Relaxed surfaces of CdVO3Cl (Pnma)

Miller indices refer to the conventional cell with roughly a = 16.1 Å, b = 3.7 Å, c = 7.0 Å. A slab's termination, or an adsorbate's site, needn't be the most stable one. Unless it was free, the lattice is the bulk crystal's, which may come from another functional.

A (010) slab (12 Cd, 12 Cl, 36 O and 12 V atoms), relaxed in r2SCAN+rVV10 with the first 24 atoms held:
72
Lattice="6.8453 0 0 0 15.4809 0 0 0 23.646" pbc="T T F"
V 2.174 0.025 10.914
O 1.211 1.41 10.914
Cl 6.485 4.248 10.914
Cd 3.975 5.116 10.914
O 2.184 6.443 10.914
O 6.123 7.628 10.914
V 1.249 7.766 10.914
O 2.212 9.151 10.914
Cl 3.783 11.989 10.914
Cd 6.293 12.856 10.914
O 1.238 14.183 10.914
O 4.145 15.368 10.914
O 2.7 0.113 12.732
O 5.607 1.298 12.732
Cd 0.553 2.625 12.732
Cl 3.062 3.492 12.732
O 4.633 6.33 12.732
V 5.596 7.715 12.732
O 0.722 7.853 12.732
O 4.661 9.038 12.732
Cd 2.87 10.365 12.732
Cl 0.361 11.233 12.732
O 5.634 14.071 12.732
V 4.672 15.456 12.732
O 2.097 6.406 6.912
O 1.325 14.146 6.912
Cl 5.967 4.093 6.983
Cl 4.3 11.834 6.983
O 1.455 1.397 7.231
O 6.227 7.686 7.214
O 1.968 9.138 7.231
O 4.041 15.426 7.214
Cd 3.842 5.256 7.349
Cd 6.426 12.996 7.349
V 1.16 7.717 7.392
V 2.262 15.457 7.392
Cd 0.405 2.673 8.883
Cd 3.018 10.413 8.883
O 5.499 1.355 9.046
V 5.647 7.729 9.008
O 4.769 9.096 9.046
V 4.621 15.47 9.008
Cl 2.846 3.6 9.055
O 4.608 6.405 9.094
O 0.791 7.675 9.124
Cl 0.577 11.34 9.055
O 5.66 14.145 9.094
O 2.632 15.415 9.124
O 4.214 0.066 14.522
O 6.054 7.806 14.522
V 2.224 0.011 14.638
O 1.185 1.336 14.552
Cl 6.269 4.141 14.591
O 2.076 6.385 14.6
V 1.199 7.752 14.638
O 2.237 9.076 14.552
Cl 3.999 11.881 14.591
O 1.347 14.126 14.6
Cd 3.827 5.068 14.763
Cd 6.441 12.808 14.763
V 4.583 0.024 16.254
Cd 0.419 2.485 16.297
V 5.685 7.764 16.254
Cd 3.004 10.225 16.297
O 2.804 0.055 16.432
O 4.877 6.343 16.415
O 0.619 7.795 16.432
O 5.391 14.083 16.415
O 5.52 1.335 16.734
Cl 2.545 3.647 16.663
O 4.748 9.075 16.734
Cl 0.878 11.388 16.663

A (010) slab (12 Cd, 12 Cl, 36 O and 12 V atoms), relaxed in r2SCAN+rVV10 with the first 36 atoms held:
72
Lattice="6.8453 0 0 0 15.4809 0 0 0 25.4632" pbc="T T F"
O 2.7 0.113 10.914
O 5.607 1.298 10.914
Cd 0.553 2.625 10.914
Cl 3.062 3.492 10.914
O 4.633 6.33 10.914
V 5.596 7.715 10.914
O 0.722 7.853 10.914
O 4.661 9.038 10.914
Cd 2.87 10.365 10.914
Cl 0.361 11.233 10.914
O 5.634 14.071 10.914
V 4.672 15.456 10.914
V 2.174 0.025 12.732
O 1.211 1.41 12.732
Cl 6.485 4.248 12.732
Cd 3.975 5.116 12.732
O 2.184 6.443 12.732
O 6.123 7.628 12.732
V 1.249 7.766 12.732
O 2.212 9.151 12.732
Cl 3.783 11.989 12.732
Cd 6.293 12.856 12.732
O 1.238 14.183 12.732
O 4.145 15.368 12.732
O 2.7 0.113 14.549
O 5.607 1.298 14.549
Cd 0.553 2.625 14.549
Cl 3.062 3.492 14.549
O 4.633 6.33 14.549
V 5.596 7.715 14.549
O 0.722 7.853 14.549
O 4.661 9.038 14.549
Cd 2.87 10.365 14.549
Cl 0.361 11.233 14.549
O 5.634 14.071 14.549
V 4.672 15.456 14.549
O 5.469 1.332 6.934
Cl 2.504 3.647 7.089
O 2.753 0.021 7.239
O 5.387 14.092 7.233
V 4.547 0.009 7.397
Cd 0.356 2.504 7.392
O 2.019 6.537 8.761
O 1.772 9.274 8.949
Cl 6.068 4.178 8.982
Cl 3.962 11.767 9.009
O 1.238 14.11 9.035
V 2.167 15.449 9.008
O 4.186 0.016 9.134
O 1.156 1.321 9.114
Cd 3.636 5.193 9.081
O 6.105 7.686 9.067
Cd 6.189 12.888 9.071
V 1.033 7.833 9.167
V 2.39 0.093 16.297
O 6.082 7.756 16.329
O 2.266 9.062 16.349
Cd 4.079 5.147 16.392
O 2.185 6.369 16.428
Cd 6.632 12.933 16.382
O 4.162 15.426 16.396
O 1.651 1.534 16.514
Cl 6.306 4.027 16.454
V 1.256 7.709 16.455
Cl 4.199 11.919 16.481
O 1.403 14.278 16.702
V 5.721 7.75 18.066
Cd 3.067 10.245 18.071
O 4.881 6.352 18.231
O 0.67 7.761 18.224
Cl 0.918 11.388 18.374
O 4.799 9.073 18.53

A (010) slab (20 Cd, 20 Cl, 60 O and 20 V atoms), relaxed in r2SCAN+rVV10 with the first 48 atoms held:
120
Lattice="6.8453 0 0 0 15.4809 0 0 0 30.9149" pbc="T T F"
O 2.7 0.113 12.732
O 5.607 1.298 12.732
Cd 0.553 2.625 12.732
Cl 3.062 3.492 12.732
O 4.633 6.33 12.732
V 5.596 7.715 12.732
O 0.722 7.853 12.732
O 4.661 9.038 12.732
Cd 2.87 10.365 12.732
Cl 0.361 11.233 12.732
O 5.634 14.071 12.732
V 4.672 15.456 12.732
V 2.174 0.025 14.549
O 1.211 1.41 14.549
Cl 6.485 4.248 14.549
Cd 3.975 5.116 14.549
O 2.184 6.443 14.549
O 6.123 7.628 14.549
V 1.249 7.766 14.549
O 2.212 9.151 14.549
Cl 3.783 11.989 14.549
Cd 6.293 12.856 14.549
O 1.238 14.183 14.549
O 4.145 15.368 14.549
O 2.7 0.113 16.366
O 5.607 1.298 16.366
Cd 0.553 2.625 16.366
Cl 3.062 3.492 16.366
O 4.633 6.33 16.366
V 5.596 7.715 16.366
O 0.722 7.853 16.366
O 4.661 9.038 16.366
Cd 2.87 10.365 16.366
Cl 0.361 11.233 16.366
O 5.634 14.071 16.366
V 4.672 15.456 16.366
V 2.174 0.025 18.183
O 1.211 1.41 18.183
Cl 6.485 4.248 18.183
Cd 3.975 5.116 18.183
O 2.184 6.443 18.183
O 6.123 7.628 18.183
V 1.249 7.766 18.183
O 2.212 9.151 18.183
Cl 3.783 11.989 18.183
Cd 6.293 12.856 18.183
O 1.238 14.183 18.183
O 4.145 15.368 18.183
Cl 6.023 4.008 6.938
O 2.165 6.251 6.852
Cl 4.245 11.748 6.938
O 1.258 13.991 6.852
Cd 3.91 5.141 7.345
O 6.357 7.6 7.262
Cd 6.358 12.882 7.345
O 3.911 15.341 7.262
O 1.342 1.213 7.374
O 2.08 8.953 7.374
V 1.271 7.524 7.488
V 2.151 15.264 7.488
Cd 0.347 2.555 8.855
Cd 3.076 10.296 8.855
O 5.375 1.293 9.027
V 5.734 7.644 9.028
O 4.892 9.034 9.027
V 4.534 15.385 9.028
Cl 2.815 3.585 9.069
O 4.64 6.361 9.084
Cl 0.608 11.325 9.069
O 5.628 14.101 9.084
O 0.913 7.327 9.208
O 2.51 15.068 9.208
O 1.181 1.345 10.832
Cl 6.465 4.158 10.807
O 2.241 9.086 10.832
Cl 3.802 11.898 10.807
Cd 4.035 5.066 10.895
O 6.189 7.635 10.906
Cd 6.232 12.807 10.895
O 4.079 15.376 10.906
V 1.342 7.681 11.01
V 2.081 15.422 11.01
O 2.315 6.396 11.19
O 1.108 14.137 11.19
O 5.738 1.344 19.725
O 4.53 9.085 19.725
V 4.765 0.059 19.905
V 5.503 7.8 19.905
O 2.767 0.105 20.009
Cd 0.613 2.674 20.02
O 0.656 7.846 20.009
Cd 2.81 10.415 20.02
Cl 3.043 3.583 20.108
O 4.604 6.395 20.083
Cl 0.38 11.323 20.108
O 5.664 14.135 20.083
O 4.335 0.413 21.706
O 5.933 8.154 21.706
O 1.217 1.379 21.831
Cl 6.238 4.156 21.846
O 2.205 9.12 21.831
Cl 4.03 11.896 21.846
V 2.311 0.096 21.886
O 1.953 6.447 21.887
V 1.112 7.836 21.886
O 1.47 14.188 21.887
Cd 3.769 5.185 22.059
Cd 6.498 12.925 22.059
V 4.694 0.216 23.427
V 5.574 7.957 23.427
O 4.765 6.528 23.541
O 5.503 14.268 23.541
Cd 0.487 2.599 23.57
Cd 2.936 10.34 23.57
O 2.934 0.14 23.653
O 0.489 7.881 23.653
Cl 2.6 3.733 23.977
Cl 0.822 11.473 23.977
O 5.587 1.49 24.063
O 4.681 9.23 24.063
